Relaxed structures from a DFT study of one NO molecule in organosilicate glass (SiCOH) with two methyl groups to three Si (modelled as Si27C18O45H54)

They can include metastable forms, forms that only their symmetry keeps from distorting, and reference structures, such as a clean host or a free molecule. Many lattices were held, and may come from another functional. Learned potentials proposed many of the starting structures, and made any amorphous part.

A cell of the film with one added NO (18 C, 54 H, 1 N, 46 O and 27 Si atoms, net moment 1 μB), relaxed in r2SCAN+rVV10:
146
Lattice="12.1381 -0.1756 0.0355 -0.1779 12.2876 0.3125 0.0369 0.3095 12.2571" pbc="T T T"
O 1.092 7.296 0.191
H 10.761 5.177 0.309
C 4.425 10.55 0.535
H 3.955 9.561 0.597
O 1.937 11.829 0.642
H 9.277 3.121 0.691
C 9.861 2.213 0.865
O 4.177 1.01 1.002
Si 10.652 9.344 0.966
H 5.428 10.483 0.966
H 9.164 1.392 1.064
O 7.122 4.541 1.117
O 4.698 6.862 1.21
O 11.721 10.552 1.239
Si 5.57 1.769 1.259
H 11.948 4.329 1.297
C 11.295 5.205 1.264
H 8.268 8.942 1.297
H 8.619 10.679 1.289
Si 0.108 6.931 1.439
Si 3.368 11.794 1.382
C 8.983 9.703 1.628
N 2.207 3.382 1.708
O 2.761 4.407 1.731
O 11.21 7.993 1.657
O 6.689 0.701 1.768
H 10.451 2.37 1.774
H 10.551 5.113 2.062
O 5.459 2.948 2.376
Si 6.528 4.177 2.611
H 8.971 9.71 2.72
O 1.019 6.791 2.776
Si 4.948 6.802 2.797
O 3.164 11.483 2.965
O 5.72 5.449 3.208
O 5.861 8.074 3.222
O 6.44 10.646 3.232
O 8.666 -0.011 3.335
O 2.162 9.097 3.342
H 8.476 2.882 3.372
Si 6.889 12.192 3.436
H 11.491 11.868 3.526
O 3.542 6.843 3.586
Si 2.083 7.522 3.734
C 7.878 3.713 3.758
H 8.544 4.566 3.929
H 0.666 1.368 3.962
Si 5.873 9.412 4.119
Si 2.944 10.323 4.058
H 10.95 10.286 4.064
H 2.268 2.072 4.202
H 0.83 3.102 4.304
O 6.314 0.534 4.41
H 10.882 5.984 4.361
C 11.075 11.327 4.38
C 1.224 2.106 4.539
O 4.373 9.769 4.602
H 7.471 3.405 4.725
H 10.778 7.71 4.725
Si 9.47 12.01 4.935
C 10.899 6.718 5.172
H 11.814 11.329 5.188
O 1.601 7.386 5.262
O 2.136 10.871 5.337
O 9.772 1.147 5.398
O 6.805 9.213 5.421
H 10.035 6.532 5.819
O 4.213 0.137 5.934
O 8.761 10.92 5.913
Si 5.807 0.378 5.958
H 10.174 4.14 5.974
Si 0.331 6.798 6.095
Si 1.156 1.84 6.362
H 5.7 2.77 6.465
O 0.683 5.251 6.469
Si 7.455 10.205 6.554
Si 2.698 11.611 6.691
O 1.766 0.41 6.828
Si 10.191 1.848 6.809
C 9.733 3.627 6.833
H 8.654 3.8 6.822
H 3.8 5.524 6.794
C 6.16 1.893 6.934
O 6.36 11.358 6.928
O 11.791 1.708 7.008
H 7.231 2.063 7.053
O 2.024 3.031 7.059
O 0.216 7.694 7.438
Si 1.687 4.542 7.548
H 10.149 4.084 7.739
C 3.254 5.491 7.744
H 8.607 8.401 7.658
H 3.754 9.654 7.699
H 5.725 1.787 7.935
O 9.425 1.057 8.004
C 7.912 9.179 7.995
C 3.032 10.407 8.032
H 3.054 6.522 8.056
H 2.114 9.895 8.332
H 7.027 8.688 8.407
H 3.905 5.032 8.497
H 8.403 9.749 8.787
O 0.833 4.459 8.932
H 3.439 10.907 8.917
H 9.731 6.928 9.008
Si -0.083 7.91 9.009
O 11.784 9.331 9.239
Si 9.434 0.387 9.477
H 7.233 4.241 9.605
H 10.837 5.67 9.593
C 10.615 6.741 9.627
H 6.98 11.768 9.551
O 10.125 11.297 9.715
O 1.271 7.521 9.822
H 2.069 1.789 9.979
H 6.314 7.597 10.071
H 7.168 0.957 10.223
H 3.319 3.033 10.162
C 7.531 12.315 10.323
Si 11.247 10.342 10.366
O 10.139 1.402 10.524
Si 1.089 3.986 10.467
H 8.142 5.491 10.466
C 2.366 2.669 10.563
C 7.734 4.48 10.55
H 8.572 3.784 10.664
H 10.357 7.014 10.656
O 0.316 11.419 10.956
O 11.788 3.358 11.109
C 6.178 7.888 11.117
H 5.928 8.953 11.146
Si 1.85 6.892 11.188
O 3.437 7.174 11.198
H 7.525 11.715 11.24
O 1.571 5.306 11.288
H 2.545 2.348 11.593
H 7.139 7.753 11.626
O 10.601 9.478 11.592
Si 10.996 2.079 11.72
O 5.211 5.267 11.654
H 4.554 11.116 11.73
Si 6.536 4.35 11.934
Si 4.866 6.852 11.882
O 6.086 2.784 12.129
O 12.113 1.029 12.258
Si 0.442 12.023 12.467

A cell of the film with one added NO (18 C, 54 H, 1 N, 46 O and 27 Si atoms, net moment 1 μB), relaxed in r2SCAN+rVV10:
146
Lattice="12.1381 -0.1756 0.0355 -0.1779 12.2876 0.3125 0.0369 0.3095 12.2571" pbc="T T T"
H 10.724 5.225 0.309
C 4.417 10.588 0.543
H 3.957 9.594 0.595
H 9.261 3.131 0.653
O 1.915 11.831 0.66
C 9.835 2.218 0.83
O 4.13 1.037 1.042
H 9.129 1.399 1.008
Si 10.645 9.341 0.983
H 5.421 10.527 0.972
O 7.101 4.545 1.103
O 4.675 6.865 1.214
O 11.69 10.57 1.248
Si 5.53 1.793 1.266
H 11.904 4.34 1.267
C 11.273 5.23 1.256
H 8.27 8.893 1.318
H 8.586 10.636 1.299
Si 0.114 6.939 1.435
Si 3.343 11.809 1.403
O 2.077 3.361 1.633
C 8.97 9.67 1.643
O 11.234 8.009 1.69
O 6.653 0.729 1.771
H 10.408 2.362 1.752
N 2.788 4.197 2.027
H 10.538 5.144 2.064
O 5.423 2.981 2.376
Si 6.517 4.194 2.604
O 1.056 6.766 2.748
H 8.958 9.683 2.736
Si 4.947 6.821 2.797
O 3.136 11.482 2.981
O 5.733 5.475 3.208
O 5.864 8.098 3.199
O 6.418 10.671 3.231
O 8.652 0.007 3.305
H 8.45 2.867 3.349
O 2.133 9.096 3.364
Si 6.871 12.216 3.432
H 11.5 11.958 3.516
O 3.557 6.873 3.611
C 7.87 3.708 3.739
Si 2.082 7.515 3.738
H 8.552 4.551 3.899
H 1.025 1.165 3.975
H 10.976 10.348 3.99
Si 5.864 9.427 4.111
Si 2.925 10.32 4.074
H 0.776 2.905 4.231
H 2.4 2.218 4.315
H 10.872 5.975 4.347
C 11.081 11.379 4.343
O 6.316 0.557 4.417
C 1.348 2.029 4.558
O 4.36 9.765 4.598
H 7.47 3.411 4.712
H 10.763 7.699 4.724
Si 9.463 12.027 4.899
C 10.882 6.703 5.164
H 11.804 11.362 5.164
O 1.579 7.36 5.257
O 9.743 1.158 5.375
O 6.796 9.224 5.411
O 2.134 10.872 5.363
H 10.013 6.511 5.802
O 8.774 10.913 5.863
O 4.232 0.115 5.951
Si 5.821 0.384 5.968
H 10.198 4.129 5.996
Si 0.309 6.782 6.094
Si 1.187 1.803 6.379
H 5.69 2.774 6.474
O 0.659 5.238 6.479
Si 7.475 10.21 6.533
Si 2.721 11.59 6.72
Si 10.199 1.824 6.791
H 8.682 3.786 6.849
H 3.779 5.512 6.77
O 1.807 0.392 6.896
C 6.157 1.902 6.944
C 9.76 3.607 6.85
O 6.398 11.373 6.928
O 11.798 1.65 6.959
H 7.227 2.084 7.063
O 2.002 3.022 7.091
O 0.19 7.688 7.431
Si 1.672 4.54 7.557
H 8.676 8.432 7.626
C 3.244 5.487 7.725
H 3.786 9.614 7.679
H 10.185 4.049 7.759
H 5.723 1.793 7.945
O 9.436 1.016 7.978
H 3.051 6.52 8.033
C 7.953 9.181 7.965
C 3.069 10.361 8.035
H 2.154 9.844 8.336
H 7.081 8.657 8.364
H 3.902 5.03 8.474
H 8.418 9.758 8.768
H 3.487 10.844 8.925
O 0.832 4.48 8.951
H 9.721 6.91 9.005
Si 12.041 7.726 9.041
O 11.77 9.322 9.248
Si 9.444 0.393 9.471
H 7.195 4.237 9.593
H 10.829 5.663 9.609
C 10.603 6.734 9.63
H 6.985 11.785 9.587
O 10.112 11.287 9.748
O 1.264 7.51 9.807
H 2.065 1.799 9.964
H 3.324 3.034 10.13
H 6.303 7.664 10.086
H 7.184 1.01 10.201
C 7.541 12.358 10.337
Si 11.239 10.328 10.383
O 10.171 1.436 10.476
C 2.377 2.672 10.548
Si 1.109 3.999 10.481
C 7.705 4.461 10.537
H 8.134 5.464 10.454
H 8.527 3.747 10.646
H 10.34 7.018 10.655
O 0.31 11.406 10.968
O 11.81 3.38 11.137
C 6.181 7.917 11.143
Si 1.853 6.905 11.179
O 3.434 7.216 11.191
H 5.949 8.984 11.214
O 1.604 5.316 11.303
H 7.531 11.793 11.277
H 2.571 2.353 11.575
O 5.199 5.294 11.634
H 7.143 7.746 11.64
O 10.602 9.458 11.611
Si 10.999 2.094 11.704
H 4.541 11.165 11.741
Si 6.506 4.357 11.923
Si 4.857 6.876 11.882
O 6.032 2.798 12.128
O 12.101 1.035 12.252
O 1.114 7.62 12.43
Si 0.424 12.027 12.473

A cell of the film with one added NO (18 C, 54 H, 1 N, 46 O and 27 Si atoms, net moment 1 μB), relaxed in r2SCAN+rVV10:
146
Lattice="12.1381 -0.1756 0.0355 -0.1779 12.2876 0.3125 0.0369 0.3095 12.2571" pbc="T T T"
O 12.079 0.656 0.167
H 10.85 5.133 0.324
C 4.442 10.555 0.441
Si 0.377 11.636 0.383
H 3.988 9.556 0.459
H 9.327 3.156 0.602
C 9.871 2.237 0.825
H 5.455 10.479 0.845
O 1.914 11.724 0.793
H 9.141 1.435 0.987
O 4.138 0.955 1.091
O 7.168 4.421 1.097
Si 10.733 9.179 1.178
Si 5.553 1.689 1.291
H 12.045 4.226 1.251
C 11.413 5.116 1.262
O 4.635 6.626 1.289
O 11.684 10.488 1.418
Si 3.397 11.709 1.418
Si 0.28 6.802 1.465
H 8.571 10.268 1.524
H 8.443 8.512 1.682
O 6.659 0.595 1.769
H 10.402 2.392 1.769
O 11.454 7.888 1.833
C 9.072 9.378 1.914
H 10.695 5.014 2.083
O 5.505 2.872 2.407
Si 6.629 4.054 2.613
O 1.255 6.553 2.741
Si 5.029 6.641 2.852
H 9.111 9.471 3.003
O 3.324 11.294 2.984
O 5.93 7.951 3.163
O 6.473 10.509 3.176
H 8.526 2.661 3.337
O 5.888 5.341 3.253
O 2.321 8.892 3.32
H 11.769 -0.069 3.375
Si 6.854 12.065 3.426
H 0.047 2.414 3.459
H 1.48 3.445 3.586
C 8.005 3.547 3.709
O 3.687 6.656 3.75
O 8.449 12.204 3.652
H 8.735 4.359 3.802
Si 2.218 7.333 3.766
H 11.167 10.531 3.947
C 0.592 3.092 4.123
Si 5.965 9.269 4.089
Si 3.064 10.129 4.062
H -0.043 3.962 4.323
O 6.216 0.328 4.399
H 10.892 6.19 4.381
C 11.146 11.523 4.404
O 4.484 9.599 4.645
H 7.633 3.315 4.711
H 10.78 7.889 4.85
Si 9.457 11.994 4.924
C 10.905 6.872 5.237
O 1.974 0.945 5.343
O 1.638 7.261 5.262
O 6.954 9.072 5.349
O 2.19 10.675 5.295
H 11.795 11.485 5.284
O 9.611 1.117 5.426
Si 1.079 2.246 5.686
H 10.038 6.643 5.866
O 8.868 10.805 5.869
Si 5.807 0.162 5.979
H 10.097 4.107 6.168
Si 0.332 6.905 6.159
Si 2.455 11.911 6.332
H 5.69 2.562 6.41
O 4.058 12.127 6.438
Si 7.577 10.055 6.506
O 11.918 1.612 6.599
O 1.991 3.211 6.632
O 0.527 5.387 6.708
H 3.73 5.663 6.74
Si 10.306 1.735 6.766
C 6.183 1.711 6.892
H 7.26 1.898 6.928
O 6.461 11.18 6.901
C 9.802 3.486 7.018
H 8.723 3.591 7.162
O 0.317 7.918 7.427
Si 1.688 4.549 7.498
C 3.251 5.498 7.711
H 8.932 8.422 7.656
H 0.614 11.429 7.847
H 5.811 1.643 7.919
H 10.307 3.884 7.905
C 8.066 9.029 7.941
O 9.822 0.813 8.006
C 1.696 11.555 7.959
H 3.073 6.476 8.168
H 7.252 8.356 8.224
N 4.397 9.05 8.244
H 3.954 4.949 8.349
H 2.088 10.639 8.409
H 1.862 12.38 8.659
H 8.352 9.629 8.809
O 1.007 4.135 8.914
H 9.907 6.722 8.906
Si 0.014 7.915 9.018
O 4.572 9.766 9.147
H 11.11 5.537 9.447
O 11.751 9.268 9.416
Si 9.553 0.332 9.523
C 10.796 6.582 9.531
H 7.048 11.893 9.501
H 7.225 4.124 9.588
O 1.392 7.518 9.795
C 7.757 0.241 9.906
H 7.293 1.233 9.893
O 10.02 11.135 10.008
H 2.268 1.637 10.269
H 3.504 2.91 10.316
H 6.493 7.687 10.306
O 10.293 1.363 10.529
Si 1.26 3.86 10.493
C 7.749 4.314 10.532
H 8.207 5.306 10.461
H 8.55 3.575 10.623
H 10.499 6.773 10.569
Si 11.207 10.215 10.587
C 2.55 2.583 10.745
Si 1.965 6.851 11.149
O 0.264 11.334 11.136
O 11.965 3.27 11.179
O 1.711 5.26 11.189
O 3.552 7.156 11.19
H 7.427 12.113 11.222
C 6.314 7.828 11.377
H 6.111 8.889 11.546
O 5.267 5.191 11.626
H 4.537 11.182 11.652
Si 11.086 2.039 11.768
H 2.72 2.387 11.806
O 10.645 9.296 11.81
Si 6.555 4.232 11.926
Si 4.929 6.76 11.949
H 7.239 7.572 11.907
O 6.051 2.686 12.145
O 1.224 7.512 12.427

A cell of the film with one added NO (18 C, 54 H, 1 N, 46 O and 27 Si atoms, net moment 1 μB), relaxed in r2SCAN+rVV10:
146
Lattice="12.1381 -0.1756 0.0355 -0.1779 12.2876 0.3125 0.0369 0.3095 12.2571" pbc="T T T"
O 12.075 0.665 0.174
H 10.85 5.147 0.328
C 4.428 10.552 0.44
Si 0.368 11.643 0.393
H 3.984 9.549 0.475
H 9.326 3.166 0.609
C 9.865 2.244 0.83
H 5.448 10.488 0.829
O 1.903 11.724 0.814
H 9.132 1.445 0.992
O 4.136 0.952 1.096
O 7.171 4.415 1.098
H 12.04 4.23 1.25
Si 10.733 9.175 1.18
Si 5.553 1.683 1.292
C 11.412 5.124 1.265
O 4.651 6.62 1.288
O 11.665 10.497 1.421
Si 3.391 11.707 1.425
Si 0.287 6.804 1.475
H 8.553 10.236 1.512
H 8.45 8.479 1.686
O 6.657 0.585 1.767
H 10.397 2.395 1.775
O 11.467 7.895 1.84
C 9.067 9.357 1.91
H 10.694 5.021 2.086
O 5.51 2.865 2.408
Si 6.635 4.048 2.614
O 1.252 6.55 2.757
Si 5.038 6.635 2.852
H 9.104 9.459 2.998
O 3.33 11.29 2.991
O 5.935 7.947 3.17
O 6.476 10.504 3.185
H 8.535 2.657 3.336
O 5.895 5.335 3.256
O 2.322 8.889 3.328
H 11.777 -0.065 3.403
Si 6.855 12.062 3.427
H 0.011 2.435 3.455
H 1.452 3.457 3.566
C 8.012 3.541 3.708
O 3.693 6.65 3.744
O 8.449 12.206 3.651
H 8.74 4.356 3.802
Si 2.225 7.329 3.773
H 11.156 10.535 3.942
C 0.571 3.106 4.114
Si 5.965 9.264 4.097
Si 3.064 10.127 4.069
O 6.219 0.329 4.399
H 12.082 3.803 4.363
H 10.907 6.201 4.396
C 11.141 11.52 4.416
H 7.641 3.307 4.711
O 4.483 9.592 4.653
H 10.807 7.903 4.861
Si 9.452 11.996 4.929
O 1.965 0.951 5.31
C 10.926 6.885 5.25
O 1.663 7.255 5.275
O 2.19 10.675 5.301
H 11.782 11.461 5.301
O 9.602 1.118 5.433
O 6.948 9.066 5.362
Si 1.072 2.25 5.668
H 10.059 6.663 5.882
O 8.855 10.81 5.872
Si 5.802 0.168 5.977
H 10.103 4.109 6.181
Si 0.353 6.912 6.172
Si 2.449 11.929 6.321
H 5.71 2.57 6.397
O 4.051 12.147 6.425
Si 7.568 10.057 6.514
O 11.918 1.61 6.587
O 1.988 3.211 6.613
O 0.539 5.397 6.729
Si 10.308 1.733 6.769
H 3.739 5.655 6.768
C 6.188 1.715 6.889
H 7.266 1.89 6.935
O 6.445 11.179 6.902
C 9.808 3.484 7.029
H 8.728 3.591 7.173
O 0.343 7.934 7.433
Si 1.692 4.536 7.504
C 3.265 5.463 7.736
H 8.95 8.456 7.672
H 0.61 11.444 7.842
H 5.803 1.656 7.912
H 10.314 3.877 7.918
C 8.065 9.038 7.95
O 9.837 0.808 8.012
O 4.222 8.946 8.011
C 1.686 11.608 7.955
H 3.103 6.426 8.229
H 7.267 8.344 8.225
H 1.998 0.182 8.306
H 3.967 4.882 8.348
H 2.105 10.728 8.448
N 4.651 9.637 8.846
H 8.325 9.642 8.824
O 1.008 4.102 8.912
H 9.924 6.732 8.895
Si 0.026 7.932 9.02
H 11.129 5.549 9.436
O 11.755 9.285 9.414
Si 9.55 0.333 9.528
C 10.81 6.593 9.523
H 7.044 11.903 9.485
H 7.233 4.116 9.589
O 1.399 7.542 9.809
C 7.75 0.248 9.894
H 7.291 1.242 9.878
O 10.011 11.135 10.027
H 2.273 1.634 10.31
H 6.499 7.688 10.302
H 3.503 2.913 10.362
O 10.283 1.364 10.539
Si 1.253 3.856 10.497
C 7.757 4.302 10.534
H 8.219 5.293 10.464
H 8.555 3.56 10.625
H 10.508 6.778 10.56
Si 11.208 10.22 10.593
C 2.544 2.586 10.78
O 0.26 11.343 11.144
O 11.955 3.276 11.182
O 1.7 5.267 11.174
Si 1.97 6.855 11.154
O 3.558 7.149 11.192
H 7.41 12.12 11.208
C 6.318 7.829 11.372
H 6.108 8.889 11.539
O 5.276 5.187 11.62
H 4.505 11.169 11.646
Si 11.079 2.044 11.774
H 2.698 2.402 11.846
O 10.656 9.287 11.81
Si 6.56 4.225 11.925
Si 4.939 6.755 11.947
H 7.245 7.581 11.904
O 6.05 2.681 12.146
O 1.241 7.508 12.442

A cell of the film with one added NO (18 C, 54 H, 1 N, 46 O and 27 Si atoms, net moment 1 μB), relaxed in r2SCAN+rVV10:
146
Lattice="12.1381 -0.1756 0.0355 -0.1779 12.2876 0.3125 0.0369 0.3095 12.2571" pbc="T T T"
H 10.834 5.116 0.32
C 4.485 10.627 0.504
H 4.037 9.626 0.551
O 1.968 11.836 0.599
H 9.275 3.116 0.665
C 9.854 2.211 0.864
H 5.487 10.576 0.939
O 4.165 1.062 1.026
O 7.168 4.564 1.047
Si 10.701 9.312 1.002
H 9.152 1.396 1.068
Si 5.556 1.837 1.248
O 4.683 6.856 1.154
H 12.024 4.3 1.332
C 11.36 5.166 1.277
H 8.312 8.95 1.346
O 11.79 10.507 1.258
Si 0.16 6.902 1.438
H 8.695 10.679 1.363
Si 3.389 11.829 1.361
O 11.256 7.955 1.685
C 9.043 9.693 1.685
O 6.682 0.801 1.804
H 10.432 2.383 1.778
H 10.611 5.08 2.072
O 5.441 3.061 2.313
Si 6.573 4.234 2.549
Si 4.997 6.864 2.729
O 1.106 6.755 2.75
H 9.036 9.682 2.778
O 3.164 11.482 2.933
Si 7.062 -0.01 3.15
O 5.832 5.549 3.146
O 5.877 8.176 3.091
O 6.44 10.735 3.226
H 8.465 2.864 3.33
O 2.177 9.087 3.333
O 8.663 0.064 3.361
H 11.451 11.823 3.503
O 3.621 6.88 3.571
C 7.891 3.715 3.709
Si 2.139 7.51 3.722
H 8.585 4.54 3.902
H 1.889 1.835 4.032
Si 2.951 10.327 4.032
H 0.141 1.575 4.102
Si 5.887 9.463 4.062
H 10.907 10.27 4.121
H 0.804 3.197 4.349
H 10.945 5.943 4.35
O 6.314 0.597 4.45
O 3.295 4.107 4.381
C 11.049 11.322 4.388
C 0.967 2.131 4.546
H 10.838 7.682 4.647
O 4.388 9.79 4.573
H 7.447 3.417 4.664
N 4.285 3.892 4.954
Si 9.46 12.038 4.956
C 10.951 6.707 5.133
O 1.657 7.354 5.249
H 11.811 11.35 5.173
O 6.829 9.206 5.346
O 2.138 10.882 5.304
O 9.801 1.156 5.445
H 10.077 6.545 5.773
O 4.182 0.181 5.924
O 8.724 10.956 5.921
Si 5.785 0.375 5.984
H 10.126 4.147 6.066
Si 0.367 6.806 6.083
Si 1.083 1.86 6.367
O 0.689 5.267 6.505
Si 7.428 10.188 6.518
H 5.837 2.746 6.62
Si 2.669 11.638 6.66
O 1.71 0.419 6.77
H 8.576 3.752 6.835
Si 10.167 1.847 6.875
C 9.659 3.613 6.899
H 3.805 5.583 6.869
O 6.289 11.296 6.891
O 2.017 3.03 7.02
O 11.765 1.746 7.121
C 6.176 1.806 7.065
H 7.244 1.869 7.282
O 0.235 7.736 7.404
Si 1.694 4.529 7.561
H 8.734 8.497 7.622
H 3.722 9.689 7.688
H 10.016 4.073 7.827
C 3.254 5.478 7.808
C 7.901 9.134 7.936
O 9.397 1.017 8.041
H 5.65 1.682 8.019
C 2.991 10.439 8.009
H 3.036 6.48 8.191
H 7.068 8.487 8.222
H 2.069 9.924 8.291
H 3.911 4.977 8.53
H 8.227 9.704 8.81
O 0.84 4.411 8.944
H 9.73 6.904 8.937
H 3.381 10.939 8.902
Si -0.085 7.902 8.98
O 11.783 9.315 9.261
Si 9.421 0.351 9.516
H 10.844 5.647 9.511
H 7.25 4.151 9.553
C 10.611 6.716 9.559
H 6.952 11.768 9.616
O 1.255 7.479 9.797
O 10.089 11.247 9.75
H 2.103 1.754 10.036
H 6.289 7.676 10.016
H 3.339 3.019 10.167
H 7.173 0.952 10.293
H 8.138 5.459 10.348
Si 11.237 10.317 10.391
C 7.52 12.304 10.384
O 10.158 1.362 10.544
Si 1.107 3.955 10.48
C 7.753 4.444 10.483
C 2.396 2.653 10.59
H 8.605 3.772 10.623
H 10.344 6.968 10.592
O 0.297 11.42 10.96
O 11.81 3.321 11.129
O 3.439 7.162 11.14
C 6.164 7.938 11.07
H 5.899 8.998 11.127
Si 1.854 6.87 11.162
O 1.583 5.284 11.295
H 7.516 11.698 11.297
H 2.592 2.371 11.628
O 5.253 5.292 11.584
H 7.133 7.804 11.564
O 10.624 9.446 11.629
Si 11.004 2.051 11.741
H 4.611 11.209 11.704
Si 4.874 6.865 11.821
Si 6.562 4.358 11.876
O 6.084 2.802 12.097
O 12.107 1 12.309
O 1.148 7.594 12.426
Si 0.461 12.007 12.474

A cell of the film with one added NO (18 C, 54 H, 1 N, 46 O and 27 Si atoms, net moment 1 μB), relaxed in r2SCAN+rVV10:
146
Lattice="12.1381 -0.1756 0.0355 -0.1779 12.2876 0.3125 0.0369 0.3095 12.2571" pbc="T T T"
H 10.859 5.122 0.29
H 4.073 9.615 0.541
C 4.519 10.617 0.499
H 9.308 3.113 0.65
O 2 11.813 0.568
C 9.895 2.213 0.849
H 5.517 10.569 0.942
O 4.173 1.048 1.029
H 9.2 1.39 1.049
Si 10.731 9.312 1.008
O 7.181 4.547 1.052
Si 5.565 1.823 1.247
C 11.384 5.166 1.248
O 4.627 6.82 1.189
H 12.042 4.295 1.302
O 11.815 10.514 1.257
Si 3.409 11.811 1.349
Si 0.199 6.891 1.421
H 8.349 8.936 1.385
H 8.726 10.666 1.407
O 11.306 7.953 1.671
C 9.082 9.678 1.719
O 6.692 0.78 1.789
H 10.467 2.388 1.766
H 10.635 5.083 2.043
O 5.459 3.04 2.321
Si 6.587 4.216 2.554
O 1.132 6.722 2.739
Si 4.989 6.833 2.755
H 9.088 9.663 2.812
O 3.163 11.452 2.915
O 5.863 8.155 3.1
O 5.851 5.532 3.152
O 6.438 10.712 3.212
H 8.489 2.853 3.319
O 2.202 9.049 3.323
O 8.648 0.043 3.373
H 11.434 11.799 3.548
Si 6.874 12.256 3.452
O 3.631 6.838 3.632
C 7.91 3.695 3.708
Si 2.144 7.478 3.732
H 8.599 4.524 3.905
H 0.096 1.606 4.048
H 1.839 1.877 3.985
Si 2.952 10.304 4.021
Si 5.883 9.449 4.061
H 10.887 10.262 4.203
H 0.743 3.231 4.313
N 3.22 4.18 4.315
H 10.906 5.989 4.335
O 6.28 0.575 4.426
C 11.027 11.322 4.444
C 0.915 2.166 4.501
O 4.39 9.788 4.579
H 7.475 3.385 4.663
H 10.818 7.722 4.666
O 4.154 3.771 4.878
Si 9.43 12.041 4.984
C 10.919 6.737 5.133
O 1.628 7.342 5.249
H 11.783 11.369 5.233
O 6.828 9.202 5.347
O 2.12 10.856 5.281
O 9.746 1.175 5.449
H 10.041 6.573 5.768
O 4.136 0.19 5.895
Si 5.74 0.368 5.959
O 8.69 10.972 5.962
H 10.072 4.174 6.084
Si 0.334 6.805 6.081
Si 1.038 1.877 6.32
O 0.632 5.259 6.494
Si 7.389 10.191 6.532
H 5.77 2.74 6.59
Si 2.623 11.646 6.629
O 1.646 0.423 6.697
H 3.745 5.611 6.741
Si 10.128 1.868 6.874
C 9.612 3.631 6.914
H 8.528 3.768 6.859
O 6.233 11.29 6.88
C 6.14 1.808 7.026
O 1.987 3.028 6.978
O 11.729 1.776 7.089
H 7.213 1.89 7.21
O 0.221 7.729 7.409
Si 1.677 4.53 7.519
C 3.243 5.484 7.704
H 8.632 8.466 7.668
H 9.973 4.084 7.844
H 3.701 9.761 7.759
O 9.383 1.028 8.049
H 5.648 1.677 7.997
C 7.826 9.145 7.967
C 2.929 10.493 8.02
H 3.039 6.48 8.113
H 6.965 8.539 8.261
H 2.014 9.953 8.278
H 3.935 4.976 8.386
H 8.173 9.718 8.83
O 0.873 4.42 8.93
H 3.254 11.038 8.913
H 9.75 6.893 8.972
Si -0.071 7.896 8.989
O 11.783 9.307 9.267
Si 9.443 0.365 9.524
H 10.868 5.638 9.541
H 7.244 4.169 9.552
C 10.635 6.706 9.589
O 10.096 11.252 9.743
H 6.972 11.779 9.688
O 1.286 7.486 9.787
H 2.125 1.748 9.995
H 3.377 3 10.095
H 6.469 7.676 10.174
H 7.207 0.986 10.329
H 8.157 5.448 10.367
Si 11.24 10.318 10.39
C 7.553 12.334 10.433
O 10.219 1.377 10.524
C 2.442 2.644 10.542
Si 1.162 3.958 10.46
C 7.753 4.438 10.486
H 8.593 3.749 10.615
H 10.374 6.962 10.623
O 0.305 11.419 10.951
O 11.873 3.329 11.132
Si 1.906 6.876 11.144
O 3.49 7.191 11.119
C 6.249 7.924 11.216
O 1.662 5.284 11.267
H 6.003 8.988 11.27
H 7.562 11.749 11.36
H 2.659 2.36 11.575
O 5.259 5.288 11.603
O 10.627 9.459 11.636
Si 11.056 2.061 11.731
H 4.654 11.2 11.699
H 7.166 7.76 11.794
Si 6.567 4.349 11.882
Si 4.892 6.862 11.858
O 6.086 2.794 12.097
O 12.151 1.005 12.304
O 1.197 7.583 12.417
Si 0.486 12.004 12.463
